Relaxed structures: BN on Mo0.25W0.75S2

In the stack, the two sheets are strained by up to about 3% to share a cell.

The stack (B19Mo3N19S24W9), relaxed in r2SCAN+rVV10:
74
Lattice="10.9496 0 0 5.4748 9.4826 0 0 0 20.5283" pbc="T T F"
S 1.826 0 6.994
S 7.299 0 6.994
S 4.561 1.579 6.993
S 10.036 1.581 6.993
S 1.825 3.161 6.995
S 7.301 3.161 6.992
S 4.561 4.743 6.992
S 10.037 4.74 6.992
S 7.3 6.322 6.995
S 12.776 6.322 6.992
S 4.562 7.901 6.993
S 10.036 7.904 6.993
Mo 0 0 8.561
W 5.469 0 8.559
W 2.74 1.576 8.56
W 8.214 1.585 8.558
Mo 5.475 3.162 8.559
W 10.943 3.161 8.559
W 2.74 4.747 8.558
W 8.215 4.736 8.558
W 5.469 6.322 8.559
Mo 10.95 6.322 8.559
W 8.216 7.907 8.56
W 13.689 7.897 8.558
S 1.827 0 10.127
S 7.299 0 10.123
S 4.563 1.58 10.125
S 10.034 1.582 10.126
S 7.301 3.161 10.125
S 12.774 3.163 10.124
S 4.561 4.743 10.125
S 10.036 4.74 10.125
S 7.301 6.32 10.124
S 12.776 6.322 10.125
S 4.56 7.899 10.126
S 10.038 7.903 10.126
N 8.379 0.503 13.526
B 6.938 0.669 13.517
N 4.056 1.001 13.549
B 9.244 1.667 13.532
N 6.361 1.999 13.518
B 4.92 2.165 13.527
B 11.548 2.665 13.543
N 8.667 2.998 13.52
B 7.226 3.165 13.514
N 4.345 3.496 13.522
B 2.904 3.662 13.526
N 10.972 3.996 13.523
B 9.531 4.163 13.518
N 6.649 4.496 13.517
B 5.208 4.662 13.517
N 13.277 4.994 13.511
B 11.836 5.16 13.51
N 8.954 5.494 13.521
B 7.513 5.661 13.527
N 4.632 5.993 13.521
B 14.141 6.159 13.511
N 11.259 6.491 13.506
B 9.818 6.658 13.522
N 6.937 6.992 13.55
B 5.497 7.158 13.541
N 13.565 7.49 13.509
B 12.124 7.656 13.507
N 9.241 7.989 13.545
B 14.43 8.655 13.528
N 11.547 8.987 13.516
B 10.106 9.153 13.536
N 1.751 0.004 13.58
B 0.311 0.17 13.564
B 2.615 1.167 13.561
N 10.684 1.501 13.556
N 2.04 2.498 13.552
B 7.801 8.156 13.559
N 4.921 8.489 13.553
